Relaxed structures from a DFT study of these cases:
- the reaction [C6H6N]* + Mo(CO)6 → [C6H6N]Mo(CO)5* + CO at a full inhibitor layer of aniline (bound by aniline + OH* → C6H6N* + H2O; 4.5 per nm²) on amorphous Al2O3 with 7.2 OH per nm²
- the reaction Mo(CO)6 → Mo(CO)5* + CO at a full inhibitor layer of aniline (bound by aniline + OH* → C6H6N* + H2O; 4.5 per nm²) on amorphous Al2O3 with 7.2 OH per nm²
- Mo(CO)6 adsorbed on a full inhibitor layer of aniline (bound by aniline + OH* → C6H6N* + H2O; 4.5 per nm²) on amorphous Al2O3 with 7.2 OH per nm²
- the reaction [C6H6N]* + Mo(CO)6 → [C6H6N]Mo(CO)5* + CO at a full inhibitor layer of aniline (bound by aniline + OH* → C6H6N* + H2O; 4.5 per nm²), less one molecule per cell, on amorphous Al2O3 with 7.2 OH per nm²
- the reaction Mo(CO)6 → Mo(CO)5* + CO at a full inhibitor layer of aniline (bound by aniline + OH* → C6H6N* + H2O; 4.5 per nm²), less one molecule per cell, on amorphous Al2O3 with 7.2 OH per nm²
- Mo(CO)6 adsorbed on a full inhibitor layer of aniline (bound by aniline + OH* → C6H6N* + H2O; 4.5 per nm²), less one molecule per cell, on amorphous Al2O3 with 7.2 OH per nm²

They can include metastable forms and reference structures, such as a clean host or a free molecule. Learned potentials proposed many of the starting structures, and made any amorphous part.

A slab (Al36C30H34MoN4O63), relaxed in r2SCAN+rVV10 with the first 52 atoms held:
168
Lattice="10.3634 0 0 -0.0736 10.699 0 0 0 35" pbc="T T F"
H 0.559 4.656 6
H 9.607 0.713 6.199
H 5.632 10.403 6.731
O 0.467 5.129 6.829
O 9.748 10.666 6.761
H 9.216 6.821 7.071
O 5.081 10.394 7.52
H 5.85 3.325 7.611
H 1.074 0.032 7.696
O 8.667 6.339 7.703
O 9.895 2.857 7.856
O 7.309 9.059 7.923
O 7.394 1.112 8.008
O 5.21 2.731 8.013
O 2.407 3.369 8.13
Al 9.449 4.684 8.081
Al 1.776 5.05 8.104
O 2.843 6.349 8.106
Al 8.641 10.293 8.097
O 1.708 0.529 8.281
Al 1.059 2.227 8.485
Al 5.694 1.061 8.626
O 7.882 4.029 8.639
O 9.609 8.793 8.656
Al 8.473 2.212 8.85
Al 5.698 9.097 8.78
Al 8.071 7.672 8.858
O 3.776 9.044 9.201
Al 3.864 3.176 9.336
O 0.419 4.942 9.326
O 9.387 0.712 9.424
Al 3.141 7.388 9.432
O 4.031 1.361 9.509
O 6.329 7.542 9.528
Al 2.936 10.63 9.5
O 5.972 10.427 9.972
Al 6.879 4.149 10.114
O 0.801 2.328 10.245
O 5.134 4.168 10.174
Al 10.305 8.272 10.16
O 1.593 7.613 10.329
O 9.011 7.104 10.36
O 7.605 2.534 10.503
O 2.728 4.054 10.619
Al 0.226 0.58 10.739
O 4.096 6.629 10.674
Al 0.954 4.024 10.781
O 1.936 10.629 10.955
O 7.274 5.504 11.122
Al 5.875 6.843 11.183
O 9.971 9.604 11.252
Al 4.009 4.947 11.604
Al 5.877 10.111 11.641
Al 8.891 5.92 11.715
O 10.045 4.516 11.944
Al 8.017 1.801 12.086
Al 2.003 7.272 12.073
O 9.737 1.306 12.231
O 6.356 8.446 12.214
O 4.379 10.549 12.501
O 6.873 0.547 12.583
O 2.497 5.657 12.572
O 5.251 5.957 12.617
O 0.278 7.426 12.626
Al 2.538 10.392 12.687
O 4.513 3.571 12.754
Al 10.101 9.132 12.892
O 2.741 8.543 13.053
O 7.653 3.103 13.192
O 2.305 1.42 13.323
O 8.601 5.897 13.519
O 0.876 10.226 13.559
Al 6.03 3.385 13.734
Al 0.355 1.202 13.77
Al 3.526 2.538 13.762
Al 9.65 4.298 13.825
Al 7.087 8.496 13.893
O 8.826 8.596 13.922
Al 5.376 0.217 14.028
Al 2.259 5.418 14.319
Al 5.182 6.149 14.322
O 0.542 5.468 14.448
Al 9.961 6.998 14.365
O 5.098 1.916 14.466
O 0.222 2.855 14.461
O 2.594 3.716 14.73
H 1.62 3.35 14.751
O 3.539 6.571 14.847
O 6.633 9.984 14.809
O 6.054 4.708 14.909
O 6.517 7.15 14.859
Al 2.88 8.315 14.929
O 3.94 9.938 14.918
O 9.378 0.844 15.023
O 1.038 7.957 15.124
Al 7.662 5.634 15.279
O 8.666 4.135 15.388
H 6.748 1.98 15.772
Al 7.991 10.652 15.787
Al 9.217 2.507 15.86
O 8.981 6.793 15.883
H 3.995 9.966 15.894
H 0.991 7.84 16.084
H 1.859 2.193 16.343
H 8.726 7.65 16.303
N 7.41 1.643 16.468
N 2.955 8.529 16.829
H 5.319 3.258 16.858
O 1.678 5.538 16.923
H 5.01 6.808 17.002
N 8.63 9.398 16.974
H 3.875 1.038 17.147
H 9.634 9.504 17.107
H 2.344 9.271 17.164
C 1.822 1.623 17.26
O 7.399 5.464 17.448
H 6.021 9.077 17.403
N 9.905 2.421 17.64
C 0.866 5.172 17.649
C 2.961 0.979 17.725
C 6.768 1.921 17.721
C 5.667 2.778 17.767
C 4.376 6.841 17.879
C 3.281 7.716 17.907
C 0.656 1.637 18.026
C 8.32 5.088 18.065
H 9.112 2.09 18.187
C 8.017 9.116 18.21
C 6.626 9.024 18.304
C 2.961 0.328 18.95
H 8.034 0.643 18.909
C 7.212 1.346 18.912
C 5.001 3.003 18.962
H 4.122 3.632 18.963
Mo 9.944 4.41 19.014
H 5.614 5.493 18.965
C 4.733 6.114 19.002
C 2.539 7.773 19.101
H 1.664 8.412 19.14
C 0.641 0.923 19.231
H 9.856 9.025 19.315
H 3.789 10.56 19.318
C 8.774 8.987 19.378
C 6.017 8.887 19.543
H 4.941 8.813 19.599
C 1.785 0.29 19.69
H 10.105 0.92 19.838
C 1.266 3.762 20.038
C 6.556 1.599 20.111
C 5.442 2.424 20.144
C 10.094 5.974 20.189
C 4.013 6.208 20.186
C 2.907 7.047 20.224
C 8.891 3.676 20.623
C 8.155 8.86 20.614
H 1.688 10.469 20.641
O 2.165 3.495 20.688
C 6.771 8.823 20.706
H 6.919 1.127 21.014
O 10.228 6.809 20.973
H 4.911 2.602 21.071
H 4.315 5.643 21.059
H 2.32 7.136 21.129
H 8.764 8.78 21.505
O 8.442 3.419 21.644
H 6.283 8.722 21.668
O 7.476 9.831 26.104
C 7.945 9.98 27.117

A slab (Al36C29H34MoN4O62), relaxed in r2SCAN+rVV10 with the first 52 atoms held:
166
Lattice="10.3634 0 0 -0.0736 10.699 0 0 0 35" pbc="T T F"
H 0.559 4.656 6
H 9.607 0.713 6.199
H 5.632 10.403 6.731
O 0.467 5.129 6.829
O 9.748 10.666 6.761
H 9.216 6.821 7.071
O 5.081 10.394 7.52
H 5.85 3.325 7.611
H 1.074 0.032 7.696
O 8.667 6.339 7.703
O 9.895 2.857 7.856
O 7.309 9.059 7.923
O 7.394 1.112 8.008
O 5.21 2.731 8.013
O 2.407 3.369 8.13
Al 9.449 4.684 8.081
Al 1.776 5.05 8.104
O 2.843 6.349 8.106
Al 8.641 10.293 8.097
O 1.708 0.529 8.281
Al 1.059 2.227 8.485
Al 5.694 1.061 8.626
O 7.882 4.029 8.639
O 9.609 8.793 8.656
Al 8.473 2.212 8.85
Al 5.698 9.097 8.78
Al 8.071 7.672 8.858
O 3.776 9.044 9.201
Al 3.864 3.176 9.336
O 0.419 4.942 9.326
O 9.387 0.712 9.424
Al 3.141 7.388 9.432
O 4.031 1.361 9.509
O 6.329 7.542 9.528
Al 2.936 10.63 9.5
O 5.972 10.427 9.972
Al 6.879 4.149 10.114
O 0.801 2.328 10.245
O 5.134 4.168 10.174
Al 10.305 8.272 10.16
O 1.593 7.613 10.329
O 9.011 7.104 10.36
O 7.605 2.534 10.503
O 2.728 4.054 10.619
Al 0.226 0.58 10.739
O 4.096 6.629 10.674
Al 0.954 4.024 10.781
O 1.936 10.629 10.955
O 7.274 5.504 11.122
Al 5.875 6.843 11.183
O 9.971 9.604 11.252
Al 4.009 4.947 11.604
Al 5.876 10.111 11.641
Al 8.891 5.92 11.715
O 10.045 4.516 11.944
Al 8.016 1.801 12.086
Al 2.002 7.272 12.073
O 9.737 1.306 12.231
O 6.355 8.446 12.214
O 4.378 10.548 12.501
O 6.873 0.547 12.583
O 2.498 5.658 12.572
O 5.251 5.957 12.617
O 0.278 7.426 12.627
Al 2.538 10.392 12.687
O 4.513 3.571 12.754
Al 10.1 9.132 12.892
O 2.74 8.542 13.054
O 7.653 3.103 13.193
O 2.304 1.42 13.323
O 8.601 5.897 13.519
O 0.876 10.226 13.559
Al 6.029 3.384 13.734
Al 0.354 1.202 13.77
Al 3.526 2.538 13.762
Al 9.65 4.298 13.825
Al 7.087 8.495 13.893
O 8.826 8.596 13.922
Al 5.375 0.217 14.028
Al 2.258 5.418 14.318
Al 5.182 6.149 14.322
O 0.542 5.467 14.448
Al 9.96 6.998 14.365
O 5.098 1.915 14.466
O 0.221 2.855 14.461
H 1.619 3.349 14.75
O 2.593 3.715 14.729
O 3.538 6.571 14.848
O 6.633 9.983 14.81
O 6.054 4.708 14.909
O 6.516 7.15 14.859
Al 2.879 8.315 14.929
O 3.939 9.937 14.919
O 9.377 0.844 15.023
O 1.036 7.957 15.124
Al 7.661 5.634 15.279
O 8.665 4.136 15.388
H 6.746 1.979 15.772
Al 7.99 10.652 15.787
Al 9.215 2.507 15.86
O 8.981 6.793 15.883
H 3.994 9.966 15.895
H 0.988 7.845 16.084
H 1.856 2.194 16.343
H 8.726 7.651 16.302
N 7.409 1.643 16.468
N 2.954 8.528 16.83
H 5.315 3.254 16.858
O 1.675 5.537 16.923
H 5.008 6.808 17.001
N 8.629 9.399 16.975
H 3.871 1.037 17.145
H 9.632 9.504 17.108
H 2.342 9.27 17.165
C 1.819 1.624 17.261
O 7.394 5.465 17.444
H 6.019 9.078 17.402
N 9.903 2.422 17.64
C 0.862 5.17 17.647
C 2.957 0.979 17.724
C 6.766 1.921 17.721
C 5.664 2.775 17.767
C 4.376 6.84 17.879
C 3.28 7.715 17.908
C 0.653 1.638 18.027
C 8.316 5.087 18.061
H 9.109 2.091 18.188
C 8.015 9.117 18.211
C 6.624 9.025 18.304
C 2.957 0.327 18.949
H 8.034 0.645 18.909
C 7.21 1.346 18.913
C 4.998 3 18.962
H 4.118 3.628 18.962
Mo 9.939 4.411 19.012
H 5.614 5.491 18.962
C 4.733 6.112 19
C 2.539 7.771 19.102
H 1.664 8.409 19.142
C 0.638 0.924 19.232
H 9.853 9.026 19.317
H 3.786 10.559 19.317
C 8.771 8.988 19.38
C 6.014 8.888 19.542
H 4.937 8.813 19.598
C 1.782 0.29 19.69
H 10.102 0.923 19.839
C 1.258 3.761 20.04
C 6.554 1.599 20.111
C 5.44 2.423 20.144
C 10.089 5.977 20.186
C 4.014 6.204 20.185
C 2.908 7.044 20.224
C 8.881 3.679 20.619
C 8.152 8.861 20.615
H 1.685 10.469 20.641
O 2.155 3.498 20.694
C 6.767 8.824 20.706
H 6.918 1.128 21.015
O 10.229 6.813 20.968
H 4.909 2.6 21.071
H 4.316 5.638 21.057
H 2.322 7.132 21.13
H 8.76 8.78 21.507
O 8.43 3.429 21.64
H 6.278 8.722 21.667
